Relaxed structures: P42/nmc ZrO2(001) on I4/mmm Ba2SnO4(001)

5 cells of ZrO2(001) on 4 of Ba2SnO4(001), with [2-10] along [010]; the film is strained by +3.1% and +3.1% in the plane and −1.0% along its normal. The learned potential PET-MAD placed the film on the substrate, for up to three pairs of terminations. DFT then relaxed up to 6 Å on each side of the interface, with the rest of the substrate held and the rest of the film rigid, and the same atoms of each slab alone.

The interface (24 Ba, 118 O, 12 Sn and 35 Zr atoms), relaxed in r2SCAN+rVV10:
189
Lattice="8.2876 0 0 0 8.2876 0 0 0 50.4" pbc="T T F"
O 4.139 0.004 6.54
O 8.283 0.004 6.54
O 4.139 4.147 6.54
O 8.283 4.147 6.54
Ba 2.072 2.072 6.637
Ba 6.216 2.072 6.637
Ba 2.072 6.216 6.637
Ba 6.216 6.216 6.637
O 2.069 0.001 8.581
Sn 4.14 0.001 8.579
O 6.213 0.001 8.581
Sn 8.284 0.001 8.579
O 4.142 2.074 8.582
O 8.286 2.074 8.582
O 2.069 4.144 8.581
Sn 4.14 4.145 8.579
O 6.213 4.144 8.581
Sn 8.284 4.145 8.579
O 4.142 6.217 8.582
O 8.286 6.217 8.582
Ba 2.067 2.071 10.524
Ba 6.211 2.071 10.524
Ba 2.067 6.215 10.524
Ba 6.211 6.215 10.524
O -0.001 0.005 10.648
O 4.143 0.005 10.648
O -0.001 4.149 10.648
O 4.143 4.149 10.648
O 2.072 2.072 13.144
O 6.216 2.072 13.144
O 2.072 6.216 13.144
O 6.216 6.216 13.144
Ba 0 0 13.269
Ba 4.144 0 13.269
Ba 0 4.144 13.269
Ba 4.144 4.144 13.269
O 2.072 0 15.215
O 6.216 0 15.215
O 0 2.072 15.215
Sn 2.072 2.072 15.215
O 4.144 2.072 15.215
Sn 6.216 2.072 15.215
O 2.072 4.144 15.215
O 6.216 4.144 15.215
O 0 6.216 15.215
Sn 2.072 6.216 15.215
O 4.144 6.216 15.215
Sn 6.216 6.216 15.215
Ba 0 0 17.161
Ba 4.144 0 17.161
Ba 0 4.144 17.161
Ba 4.144 4.144 17.161
O 2.072 2.072 17.286
O 6.216 2.072 17.286
O 2.072 6.216 17.286
O 6.216 6.216 17.286
O 4.155 8.222 19.683
O 0.005 0.008 19.823
O 8.264 4.137 19.765
Ba 2.044 2.108 19.933
Ba 6.236 2.109 19.943
O 4.146 4.189 19.87
Ba 2.048 6.182 19.937
Ba 6.23 6.18 19.938
Sn 4.149 8.278 21.669
O 0.007 2.076 21.797
O 2.069 4.151 21.812
Sn 8.267 4.155 21.84
O 8.259 6.216 21.786
O 4.116 2 21.921
O 6.193 4.155 21.854
Sn 0.005 8.286 21.882
O 2.151 8.278 21.934
O 6.149 0.026 21.951
Sn 4.137 4.153 21.954
O 4.163 6.293 22.101
O 0.039 4.131 23.846
Ba 1.999 2.172 23.891
O 0.051 8.262 23.853
Ba 6.359 2.198 23.965
O 4.061 4.022 23.951
Ba 1.855 6.074 24
Ba 6.25 6.282 24.048
O 5.168 0.321 25.526
O 5.794 4.779 26.291
O 3.194 6.01 26.288
O 7.501 1.745 26.363
O 2.311 3.076 26.436
O 0.324 6.262 26.433
Zr 3.929 4.248 27.032
Zr 5.913 0.823 27.2
Zr 0.778 2.29 27.485
Zr 7.12 5.541 27.564
Zr 1.911 6.759 27.635
O 1.492 0.457 28.029
O 4.834 2.387 28.023
O 6.455 7.375 28.234
O 8.076 3.912 28.326
O 2.779 5.093 28.619
O 5.412 4.79 28.933
O 3.591 7.656 28.921
O 7.161 1.438 29.082
O 0.408 6.305 29.136
O 1.879 2.703 29.232
Zr 2.72 0.965 29.899
Zr 5.949 2.908 29.867
Zr 1.06 4.405 30.052
Zr 4.232 6.08 30.068
Zr 7.54 7.892 30.067
O 4.357 1.963 30.807
O 1.047 0.372 30.9
O 5.896 6.998 30.938
O 7.565 3.736 30.961
O 2.565 5.462 31.102
O 6.772 1.19 31.618
O 5.023 4.564 31.553
O 3.423 7.936 31.582
O 1.703 3.076 31.678
O 0.004 6.392 31.66
Zr 4.974 0.632 32.593
Zr 0.001 2.289 32.593
Zr 3.316 3.947 32.593
Zr 6.631 5.604 32.593
Zr 1.659 7.262 32.593
O 0.834 0.633 33.597
O 4.149 2.29 33.597
O 7.464 3.948 33.597
O 2.491 5.605 33.597
O 5.807 7.263 33.597
O 6.636 1.461 34.163
O 1.663 3.118 34.163
O 4.978 4.776 34.163
O 0.006 6.433 34.163
O 3.321 8.091 34.163
Zr 2.487 1.46 35.168
Zr 5.802 3.117 35.168
Zr 0.83 4.775 35.168
Zr 4.145 6.433 35.168
Zr 7.46 8.09 35.168
O 0.832 0.629 36.173
O 4.147 2.287 36.173
O 7.462 3.944 36.173
O 2.489 5.602 36.173
O 5.804 7.259 36.173
O 6.632 1.458 36.737
O 1.659 3.116 36.737
O 4.974 4.774 36.737
O 0.002 6.431 36.737
O 3.317 8.089 36.737
Zr 4.974 0.632 37.742
Zr 0.001 2.289 37.742
Zr 3.316 3.947 37.742
Zr 6.631 5.604 37.742
Zr 1.659 7.262 37.742
O 0.842 0.637 38.706
O 4.157 2.295 38.706
O 7.472 3.952 38.706
O 2.499 5.61 38.706
O 5.814 7.267 38.706
O 6.63 1.456 39.375
O 1.657 3.114 39.375
O 4.972 4.771 39.375
O 0 6.429 39.375
O 3.315 8.086 39.375
Zr 2.458 1.445 40.336
Zr 5.773 3.103 40.336
Zr 0.8 4.76 40.336
Zr 4.115 6.418 40.336
Zr 7.43 8.075 40.336
O 0.81 0.609 41.258
O 4.125 2.267 41.258
O 7.44 3.924 41.258
O 2.468 5.582 41.258
O 5.783 7.239 41.258
O 6.613 1.432 42.064
O 1.64 3.089 42.064
O 4.955 4.747 42.064
O 8.271 6.404 42.064
O 3.298 8.062 42.064
Zr 4.955 0.604 42.94
Zr 8.27 2.261 42.94
Zr 3.297 3.919 42.94
Zr 6.612 5.576 42.94
Zr 1.64 7.234 42.94
O 0.811 0.606 43.839
O 4.125 2.264 43.839
O 7.441 3.921 43.839
O 2.468 5.579 43.839
O 5.783 7.236 43.839

The strained slab of P42/nmc ZrO2(001) alone (70 O and 35 Zr atoms), relaxed in r2SCAN+rVV10:
105
Lattice="8.2876 0 0 0 8.2876 0 0 0 30.72" pbc="T T F"
O 2.102 0.127 6.613
O 5.418 1.785 6.614
O 0.445 3.442 6.613
O 3.76 5.099 6.612
O 7.074 6.757 6.612
Zr 3.694 0.921 7.459
Zr 7.009 2.578 7.46
Zr 2.037 4.236 7.459
Zr 5.351 5.893 7.458
Zr 0.379 7.551 7.458
O 8.088 1.044 8.283
O 3.115 2.702 8.283
O 6.43 4.359 8.283
O 1.457 6.017 8.282
O 4.772 7.674 8.282
O 2.696 0.411 9.328
O 6.011 2.068 9.328
O 1.038 3.726 9.327
O 4.353 5.383 9.327
O 7.667 7.04 9.327
Zr 7.077 0.564 10.19
Zr 2.104 2.222 10.19
Zr 5.418 3.879 10.19
Zr 0.446 5.537 10.189
Zr 3.761 7.194 10.19
O 0.527 1.17 11.088
O 3.842 2.828 11.088
O 7.157 4.485 11.088
O 2.184 6.143 11.088
O 5.499 7.8 11.088
O 3.155 0.09 11.935
O 6.47 1.748 11.935
O 1.497 3.406 11.935
O 4.812 5.064 11.935
O 8.127 6.721 11.935
Zr 4.947 0.65 12.877
Zr 8.262 2.308 12.877
Zr 3.29 3.965 12.877
Zr 6.605 5.623 12.877
Zr 1.632 7.28 12.877
O 0.807 0.651 13.882
O 4.122 2.309 13.882
O 7.437 3.966 13.882
O 2.465 5.624 13.882
O 5.78 7.281 13.882
O 6.609 1.479 14.447
O 1.637 3.137 14.447
O 4.952 4.794 14.447
O 8.267 6.452 14.447
O 3.294 8.109 14.447
Zr 2.461 1.479 15.452
Zr 5.776 3.136 15.452
Zr 0.803 4.794 15.452
Zr 4.118 6.451 15.452
Zr 7.433 8.109 15.452
O 0.805 0.648 16.457
O 4.12 2.305 16.457
O 7.435 3.963 16.457
O 2.462 5.62 16.457
O 5.777 7.278 16.457
O 6.606 1.477 17.022
O 1.633 3.135 17.022
O 4.948 4.792 17.022
O 8.263 6.45 17.022
O 3.29 8.107 17.022
Zr 4.947 0.65 18.027
Zr 8.262 2.308 18.027
Zr 3.29 3.965 18.027
Zr 6.605 5.623 18.027
Zr 1.632 7.28 18.027
O 0.815 0.656 18.991
O 4.13 2.313 18.991
O 7.445 3.971 18.991
O 2.473 5.628 18.991
O 5.788 7.286 18.991
O 6.603 1.475 19.659
O 1.631 3.132 19.659
O 4.946 4.79 19.659
O 8.261 6.447 19.659
O 3.288 8.105 19.659
Zr 2.431 1.464 20.62
Zr 5.746 3.122 20.62
Zr 0.774 4.779 20.62
Zr 4.089 6.437 20.62
Zr 7.404 8.094 20.62
O 0.783 0.628 21.542
O 4.098 2.285 21.542
O 7.414 3.943 21.542
O 2.441 5.6 21.542
O 5.756 7.258 21.542
O 6.586 1.45 22.349
O 1.614 3.108 22.349
O 4.929 4.765 22.349
O 8.244 6.423 22.349
O 3.271 8.08 22.349
Zr 4.928 0.623 23.224
Zr 8.243 2.28 23.224
Zr 3.271 3.938 23.224
Zr 6.586 5.595 23.224
Zr 1.613 7.253 23.224
O 0.784 0.625 24.124
O 4.099 2.282 24.124
O 7.414 3.94 24.124
O 2.441 5.597 24.124
O 5.756 7.255 24.124
